Relaxed point defects in MgHgZn2Se4 (I-42m)

Each is one defect in a periodic cell, named by the atoms that it adds and removes. Nearby atoms may have rearranged, and its site needn't be the most stable one. Unless it was free, the lattice is the bulk crystal's, which may come from another functional.

Hg in place of one Se atom (Hg7Mg6Se23Zn12, charge -2), loosely relaxed in r2SCAN:
48
Lattice="2.9091 -8.7274 -5.9446 2.9091 8.7274 -5.9446 8.7274 -2.9091 5.9446" pbc="T T T"
Zn 8.691 -0.495 -9.068
Zn 5.867 -2.859 -8.917
Se 4.25 -4.156 -7.679
Se 4.219 1.574 -7.465
Se 7.362 -1.72 -7.354
Hg 4.946 -6.451 -6.231
Hg 5.836 0.025 -6.049
Mg 8.682 -3.163 -5.765
Se 7.088 -4.569 -4.411
Se 4.345 -1.501 -4.398
Se 7.374 1.516 -4.416
Se 4.374 4.379 -4.352
Se 13.316 -4.121 -4.345
Se 10.126 -1.547 -4.347
Hg 4.28 -7.369 -3.649
Zn 8.614 -5.834 -3.004
Zn 2.827 -5.53 -2.966
Zn 5.854 -2.974 -3.044
Zn 3.018 0.024 -2.994
Zn 8.759 0.025 -3.008
Zn 5.894 2.913 -3.011
Zn 11.663 -2.87 -2.936
Se 7.182 -7.323 -1.665
Se 10.175 -4.396 -1.67
Se 1.46 -1.418 -1.687
Se 7.246 -1.392 -1.677
Se 4.464 1.485 -1.67
Se 10.221 1.451 -1.59
Se 7.28 4.413 -1.588
Se 10.317 -10.254 -1.548
Se 4.385 -4.235 -1.512
Hg 8.692 -8.75 -0.06
Mg 5.834 -5.815 -0.123
Mg 11.609 -5.77 -0.055
Mg 5.86 0.082 -0.107
Hg 8.751 -2.856 -0.022
Mg 0.384 0.126 0.021
Hg 2.983 -2.688 0.113
Mg 11.594 0.063 0.071
Hg 8.847 3.047 0.114
Se 10.12 -7.116 1.532
Se 7.234 -4.431 1.535
Se 7.236 1.468 1.547
Se 4.742 -1.435 1.633
Se 10.212 -1.384 1.644
Zn 8.686 -5.781 2.958
Zn 5.969 -2.975 3.044
Zn 8.686 0.072 2.982

Hg in place of one Se atom (Hg7Mg6Se23Zn12, charge +1, atomic moments summing to 0.6 μB), relaxed in r2SCAN:
48
Lattice="2.9091 -8.7274 -5.9446 2.9091 8.7274 -5.9446 8.7274 -2.9091 5.9446" pbc="T T T"
Zn 5.84 -2.874 -8.995
Zn 5.505 3.224 -8.566
Zn 9.037 -0.321 -8.542
Se 4.282 -4.236 -7.672
Se 7.31 -1.579 -7.475
Se 4.275 1.468 -7.502
Hg 5.455 -6.117 -6.166
Mg 8.66 -3.072 -5.877
Hg 11.638 -0.106 -5.864
Hg 5.853 0.012 -5.867
Hg 5.783 5.861 -5.905
Se 7.139 -4.509 -4.424
Se 13.287 -4.147 -4.404
Se 4.304 -1.541 -4.392
Se 4.329 4.315 -4.355
Se 10.079 -1.56 -4.34
Se 7.358 1.518 -4.331
Hg 4.414 -7.261 -3.793
Zn 8.712 -5.806 -3.065
Zn 5.842 -2.939 -3.062
Zn 11.632 -2.926 -3.015
Zn 2.964 0.01 -3.044
Zn 8.731 -0.009 -2.959
Zn 5.859 2.939 -2.978
Se 10.232 -10.15 -1.663
Se 10.209 -4.426 -1.672
Se 1.463 -1.399 -1.657
Se 7.206 -1.441 -1.654
Se 4.446 1.401 -1.684
Se 7.3 -7.226 -1.566
Se 4.429 -4.376 -1.574
Se 10.243 1.419 -1.618
Se 7.256 4.449 -1.62
Mg 0.106 0.126 -0.177
Mg 11.626 -5.819 -0.069
Hg 8.753 -2.895 -0.06
Mg 5.843 0.031 -0.067
Mg 5.839 -5.827 0.003
Mg 11.588 0.003 0.026
Hg 8.821 3.01 -0.006
Se 7.244 1.469 1.504
Se 10.209 -7.204 1.582
Se 7.249 -4.39 1.572
Se 4.454 -1.389 1.581
Se 10.202 -1.42 1.598
Zn 5.864 -2.914 2.948
Zn 8.711 0.076 2.881
Zn 8.699 -5.785 2.962

Hg in place of one Se atom (Hg7Mg6Se23Zn12, charge -1, atomic moments summing to 0.5 μB), relaxed in r2SCAN:
48
Lattice="2.9091 -8.7274 -5.9446 2.9091 8.7274 -5.9446 8.7274 -2.9091 5.9446" pbc="T T T"
Zn 5.872 -2.841 -8.947
Zn 8.949 -0.244 -8.716
Zn 5.623 3.108 -8.747
Se 4.325 -4.194 -7.66
Se 7.378 -1.626 -7.42
Se 4.219 1.525 -7.438
Hg 4.965 -6.583 -6.323
Hg 5.85 0 -5.964
Hg 11.675 -0.065 -5.866
Mg 8.645 -3.137 -5.812
Se 7.084 -4.579 -4.439
Se 13.316 -4.109 -4.382
Se 4.343 -1.534 -4.391
Se 7.374 1.517 -4.384
Se 4.36 4.367 -4.357
Se 10.1 -1.564 -4.339
Hg 4.329 -7.352 -3.671
Zn 5.867 -2.992 -3.054
Zn 8.659 -5.783 -3.043
Zn 11.662 -2.888 -2.968
Zn 3.017 0.006 -3.012
Zn 8.733 -0.003 -2.979
Zn 5.884 2.931 -3.002
Se 10.218 -10.182 -1.662
Se 10.215 -4.41 -1.664
Se 1.441 -1.404 -1.676
Se 7.221 -1.426 -1.659
Se 4.473 1.459 -1.688
Se 10.228 1.441 -1.612
Se 7.268 4.44 -1.608
Se 7.332 -7.256 -1.544
Se 4.396 -4.321 -1.544
Mg 5.841 -5.816 -0.068
Mg 11.646 -5.813 -0.066
Mg 5.847 0.068 -0.089
Mg 0.183 0.19 -0.131
Hg 8.775 -2.863 -0.039
Hg 2.92 -2.785 0.037
Hg 8.839 3.044 0.046
Mg 11.577 0.058 0.072
Se 7.241 -4.4 1.544
Se 7.245 1.489 1.524
Se 10.191 -7.144 1.59
Se 4.553 -1.402 1.583
Se 10.212 -1.395 1.643
Zn 5.877 -2.933 2.95
Zn 8.711 0.116 2.949
Zn 8.696 -5.772 2.952

Zn in place of one Se atom (Hg6Mg6Se23Zn13, charge +2), relaxed in r2SCAN:
48
Lattice="2.9091 -8.7274 -5.9446 2.9091 8.7274 -5.9446 8.7274 -2.9091 5.9446" pbc="T T T"
Zn 5.818 -2.93 -8.965
Zn 9.025 -0.35 -8.662
Zn 5.494 3.216 -8.701
Se 4.269 -4.306 -7.591
Se 4.327 1.47 -7.566
Se 7.281 -1.527 -7.532
Hg 6.011 -5.61 -6.185
Mg 8.714 2.895 -5.954
Mg 8.707 -2.946 -5.919
Hg 11.591 -0.091 -5.915
Hg 5.854 0.053 -5.877
Hg 5.739 5.766 -5.911
Se 4.307 -1.488 -4.373
Se 7.278 -4.358 -4.296
Se 13.19 -4.258 -4.335
Se 10.087 -1.513 -4.32
Se 7.347 1.517 -4.318
Se 4.304 4.261 -4.324
Zn 4.608 -7.029 -4.014
Zn 8.774 -5.864 -3.002
Zn 5.783 -2.855 -2.991
Zn 11.606 -2.911 -2.997
Zn 2.9 0 -3.015
Zn 5.846 2.899 -2.959
Zn 11.59 2.932 -2.99
Zn 8.742 5.769 -2.992
Zn 8.726 0.016 -2.935
Se 10.205 -10.197 -1.645
Se 7.213 -7.239 -1.639
Se 4.402 -4.419 -1.639
Se 10.205 -4.409 -1.641
Se 1.447 -1.438 -1.635
Se 7.218 -1.42 -1.621
Se 4.412 1.367 -1.619
Se 10.249 1.416 -1.604
Se 7.224 4.42 -1.597
Mg 11.535 5.715 -0.179
Mg 11.629 -5.776 -0.035
Hg 8.717 -2.912 -0.018
Mg 5.859 0.004 -0.011
Mg 11.616 -0.031 -0.01
Hg 8.767 2.938 -0.011
Se 10.16 -7.181 1.521
Se 4.442 -1.47 1.533
Se 7.22 -4.415 1.569
Se 10.22 -1.433 1.587
Se 7.259 1.415 1.569
Zn 8.731 -0.02 2.909

Zn in place of one Se atom (Hg6Mg6Se23Zn13, charge +4), loosely relaxed in r2SCAN:
48
Lattice="2.9091 -8.7274 -5.9446 2.9091 8.7274 -5.9446 8.7274 -2.9091 5.9446" pbc="T T T"
Zn 5.876 -3.109 -9.013
Zn 9.216 -0.35 -8.597
Zn 5.484 3.431 -8.646
Zn 5.608 -0.234 -8.412
Se 4.313 -4.321 -7.605
Se 4.357 1.561 -7.575
Se 7.361 -1.517 -7.544
Hg 6.184 -5.531 -6.282
Hg 5.796 5.813 -5.957
Mg 8.758 -2.97 -5.785
Hg 5.886 0.093 -5.363
Se 4.242 -1.533 -4.363
Se 10.115 -1.398 -4.372
Se 4.411 4.247 -4.378
Se 7.261 -4.342 -4.289
Se 13.209 -4.239 -4.27
Se 7.501 1.644 -4.27
Zn 8.787 -5.813 -3.031
Zn 5.804 -2.819 -2.983
Zn 11.439 -2.83 -3.002
Zn 2.888 0.048 -3.007
Zn 8.794 0.037 -2.896
Zn 5.903 2.943 -2.93
Se 10.199 -10.153 -1.681
Se 7.269 -7.185 -1.653
Se 1.474 -1.43 -1.659
Se 7.237 -1.363 -1.653
Se 4.479 1.367 -1.67
Se 4.442 -4.359 -1.639
Se 10.197 -4.372 -1.646
Se 10.362 1.449 -1.625
Se 7.235 4.524 -1.587
Mg 11.332 5.532 -0.388
Hg 8.515 2.681 -0.269
Mg 5.866 -5.771 -0.083
Mg 11.633 -5.784 -0.115
Hg 8.734 -8.727 -0.031
Hg 8.649 -2.905 -0.047
Mg 5.878 0.02 -0.003
Mg 11.576 0.016 0.088
Se 10.189 -7.137 1.482
Se 4.455 -1.446 1.512
Se 7.213 -4.387 1.568
Se 10.206 -1.46 1.562
Se 7.284 1.419 1.603
Zn 8.742 -5.732 2.87
Zn 5.852 -2.894 2.904
Zn 8.791 -0.037 2.903

Zn in place of one Se atom (Hg6Mg6Se23Zn13, charge -2), relaxed in r2SCAN:
48
Lattice="2.9091 -8.7274 -5.9446 2.9091 8.7274 -5.9446 8.7274 -2.9091 5.9446" pbc="T T T"
Zn 8.579 -0.388 -9.15
Zn 5.865 -2.867 -8.913
Se 4.261 -4.181 -7.663
Se 4.251 1.56 -7.487
Se 7.358 -1.679 -7.392
Hg 4.928 -6.408 -6.121
Hg 5.83 0.016 -6.03
Mg 2.893 2.962 -5.889
Mg 8.672 -3.131 -5.796
Se 7.094 -4.553 -4.427
Se 4.33 -1.501 -4.387
Se 10.123 -1.543 -4.351
Se 7.366 1.513 -4.397
Se 4.377 4.378 -4.354
Se 13.314 -4.124 -4.339
Zn 4.38 -7.287 -3.754
Zn 8.61 -5.834 -3.011
Zn 2.908 -5.668 -3.035
Zn 5.849 -2.976 -3.043
Zn 3.014 0.035 -2.974
Zn 8.747 0.009 -2.996
Zn 5.876 2.909 -2.994
Zn 11.657 -2.871 -2.935
Se 7.152 -7.312 -1.686
Se 10.173 -4.404 -1.668
Se 1.47 -1.419 -1.662
Se 7.229 -1.4 -1.662
Se 10.226 1.443 -1.59
Se 4.435 1.5 -1.637
Se 7.277 4.411 -1.582
Se 10.321 -10.245 -1.534
Se 4.395 -4.289 -1.544
Hg 8.679 -8.712 -0.067
Mg 5.844 -5.813 -0.097
Mg 5.836 0.072 -0.09
Mg 11.602 -5.785 -0.048
Hg 8.752 -2.859 -0.013
Mg 0.39 0.127 0.044
Hg 3.033 -2.746 0.083
Hg 8.851 3.04 0.106
Se 7.237 1.463 1.547
Se 10.15 -7.152 1.556
Se 7.239 -4.42 1.561
Se 10.223 -1.381 1.638
Se 4.682 -1.42 1.655
Zn 8.713 -5.792 2.962
Zn 8.689 0.066 2.98
Zn 5.951 -2.949 3.056

Zn in place of one Se atom (Hg6Mg6Se23Zn13, charge -4), loosely relaxed in r2SCAN:
48
Lattice="2.9091 -8.7274 -5.9446 2.9091 8.7274 -5.9446 8.7274 -2.9091 5.9446" pbc="T T T"
Zn 8.18 -0.726 -9.785
Zn 5.819 -2.893 -8.942
Zn 5.786 2.745 -8.799
Se 4.23 -4.207 -7.686
Se 7.34 -1.622 -7.515
Se 4.141 1.407 -7.379
Hg 5.225 -6.233 -6.011
Hg 5.884 -0.017 -5.97
Mg 8.809 -2.91 -5.904
Mg 3.285 -8.398 -5.659
Se 7.198 -4.263 -4.558
Se 4.336 -1.501 -4.355
Se 7.449 1.495 -4.419
Se 4.391 4.372 -4.398
Se 13.226 -4.192 -4.344
Se 10.231 -1.573 -4.295
Zn 4.634 -7.171 -3.74
Zn 8.45 -5.831 -3.188
Zn 5.935 2.928 -3.061
Zn 5.84 -2.988 -2.985
Zn 8.817 -0.058 -3.019
Zn 2.968 0.029 -2.971
Zn 11.552 -3.044 -2.895
Se 6.665 -7.25 -2.401
Se 4.516 1.467 -1.717
Se 10.078 -4.585 -1.614
Se 7.264 -1.41 -1.635
Se 10.255 1.442 -1.588
Se 7.307 4.424 -1.618
Se 4.559 -4.429 -1.457
Se 1.428 -1.266 -1.533
Se 10.235 -10.119 -1.334
Mg 6.16 -6.058 -0.166
Hg 3.085 -2.804 -0.121
Mg 5.818 0.023 -0.079
Mg 11.613 -5.881 0.035
Hg 8.732 -2.949 0.008
Mg 11.579 0.036 0.087
Hg 8.803 2.982 0.094
Hg 8.24 -7.84 0.212
Se 7.202 1.429 1.547
Se 4.689 -1.515 1.602
Se 7.277 -4.451 1.653
Se 10.165 -1.384 1.662
Se 10.481 -7.102 1.92
Zn 8.845 -5.748 3.028
Zn 6.069 -2.867 3.136
Zn 8.582 -0.008 3.08

Zn in place of one Se atom (Hg6Mg6Se23Zn13, charge +1, atomic moments summing to 0.6 μB), relaxed in r2SCAN:
48
Lattice="2.9091 -8.7274 -5.9446 2.9091 8.7274 -5.9446 8.7274 -2.9091 5.9446" pbc="T T T"
Zn 5.772 -2.996 -8.966
Zn 5.693 3.108 -8.828
Zn 9.011 -0.315 -8.688
Se 7.274 -1.523 -7.593
Se 4.36 1.487 -7.648
Se 4.4 -4.399 -7.518
Mg 2.97 -2.929 -6.057
Mg 8.587 -3.051 -5.989
Hg 5.806 0.012 -5.926
Mg 8.693 2.91 -5.899
Hg 5.615 5.942 -5.854
Hg 4.834 -6.757 -5.783
Hg 11.718 -0.237 -5.844
Se 7.148 -4.475 -4.358
Se 13.234 -4.251 -4.406
Se 10.021 -1.585 -4.391
Se 4.308 -1.515 -4.379
Se 4.305 4.258 -4.377
Se 7.286 1.502 -4.334
Zn 5.46 -6.13 -3.283
Zn 8.812 -5.736 -3.052
Zn 11.641 -2.918 -3.065
Zn 5.881 -2.83 -3.019
Zn 8.708 -0.001 -2.999
Zn 2.997 0.053 -2.987
Zn 11.602 2.878 -3.035
Zn 8.716 5.772 -3.022
Zn 5.757 2.861 -2.921
Se 10.198 -10.193 -1.732
Se 1.423 -1.44 -1.737
Se 10.23 1.396 -1.658
Se 7.214 -7.191 -1.645
Se 10.261 -4.378 -1.64
Se 4.419 -4.339 -1.587
Se 7.233 -1.384 -1.609
Se 7.212 4.406 -1.643
Se 4.291 1.495 -1.531
Mg 11.634 -0.04 -0.077
Mg 5.811 0.099 -0.092
Hg 8.768 -2.862 -0.013
Hg 8.772 2.952 -0.034
Se 10.214 -7.22 1.502
Se 4.462 -1.42 1.515
Se 7.249 1.447 1.548
Se 7.244 -4.404 1.554
Se 10.254 -1.399 1.583
Zn 8.788 0.103 2.923
Mg 8.726 -2.911 5.742

Zn in place of one Se atom (Hg6Mg6Se23Zn13, charge -1, atomic moments summing to 0.6 μB), relaxed in r2SCAN:
48
Lattice="2.9091 -8.7274 -5.9446 2.9091 8.7274 -5.9446 8.7274 -2.9091 5.9446" pbc="T T T"
Zn 5.866 -2.859 -8.944
Zn 8.824 -0.134 -8.785
Zn 5.728 2.995 -8.802
Se 4.326 -4.229 -7.649
Se 4.249 1.509 -7.466
Se 7.362 -1.602 -7.448
Hg 4.979 -6.551 -6.21
Hg 5.841 -0.012 -5.952
Hg 11.665 -0.032 -5.863
Mg 8.631 -3.113 -5.835
Se 7.083 -4.577 -4.448
Se 13.322 -4.113 -4.379
Se 4.331 -1.543 -4.385
Se 7.367 1.51 -4.371
Se 4.361 4.36 -4.359
Se 10.097 -1.566 -4.344
Zn 4.432 -7.242 -3.775
Zn 5.86 -3.001 -3.051
Zn 8.655 -5.785 -3.039
Zn 11.66 -2.893 -2.971
Zn 3.008 0.007 -3.013
Zn 8.733 -0.012 -2.974
Zn 5.871 2.923 -2.993
Se 10.22 -10.169 -1.652
Se 10.215 -4.416 -1.663
Se 1.451 -1.402 -1.66
Se 7.209 -1.431 -1.654
Se 4.44 1.464 -1.669
Se 10.232 1.434 -1.61
Se 7.259 4.437 -1.604
Se 7.312 -7.249 -1.548
Se 4.403 -4.34 -1.544
Mg 11.638 -5.831 -0.063
Mg 5.826 0.059 -0.081
Mg 0.176 0.189 -0.134
Mg 5.849 -5.81 -0.04
Hg 8.766 -2.872 -0.037
Hg 2.95 -2.801 0.043
Mg 11.605 0.044 0.049
Hg 8.841 3.041 0.041
Se 7.241 1.488 1.521
Se 10.227 -7.179 1.618
Se 7.245 -4.394 1.576
Se 4.515 -1.371 1.61
Se 10.221 -1.395 1.625
Zn 8.71 0.105 2.932
Zn 8.719 -5.788 2.961
Zn 5.857 -2.91 2.961
